Relaxed point defects in LaThPd6 (P4/mmm)

Each is one defect in a periodic cell, named by the atoms that it adds and removes. Nearby atoms may have rearranged, and its site needn't be the most stable one. Unless it was free, the lattice is the bulk crystal's, which may come from another functional.

One Pd vacancy (La6Pd35Th6), relaxed in r2SCAN:
47
Lattice="-4.1934 8.3869 0 0 -4.1934 -8.3994 -8.3869 -8.3869 0" pbc="T T T"
La -8.323 -8.439 -8.396
La -4.191 -4.207 -8.398
Pd -8.388 -6.289 -6.266
Pd -4.197 -6.303 -6.26
Pd -6.306 -4.193 -6.265
Pd -2.078 -4.191 -6.265
Pd -4.191 -2.092 -6.263
Pd -6.301 0 -6.268
Pd -2.086 -0.002 -6.266
Pd -4.189 2.109 -6.261
Pd -8.402 -10.489 -6.225
Pd -6.29 -8.367 -6.221
Pd -10.487 -4.212 -6.227
Pd -8.375 -2.095 -6.233
Th -8.401 -8.385 -4.203
Pd -6.289 -6.281 -4.172
Th -8.387 -4.193 -4.2
Th -4.187 -4.189 -4.223
Pd -10.485 -2.106 -4.227
Pd -6.277 -2.087 -4.204
Pd -2.108 -2.096 -4.188
Th -8.373 -0.002 -4.196
Th -4.193 0 -4.2
Pd -6.279 2.096 -4.212
Pd -2.11 2.087 -4.196
Th -4.2 4.189 -4.177
Pd -8.398 -6.291 -2.167
Pd -6.286 -4.174 -2.173
Pd -10.483 -0.02 -2.179
Pd -8.371 2.102 -2.174
Pd -10.468 -4.194 -2.135
Pd -8.386 -2.098 -2.133
Pd -4.198 -2.109 -2.138
Pd -6.301 0.002 -2.133
Pd -2.086 0 -2.131
Pd -4.196 2.092 -2.137
Pd -6.309 4.191 -2.135
Pd -4.19 6.303 -2.139
La -4.252 -4.241 0
Pd -10.461 -2.093 0
Pd -6.313 -2.1 0
Pd -2.097 -2.097 0
La -12.521 0.047 0
La -8.451 0.052 -0.003
Pd -6.318 2.096 -0.001
Pd -2.069 2.097 0.001
La -4.196 4.207 -0.002
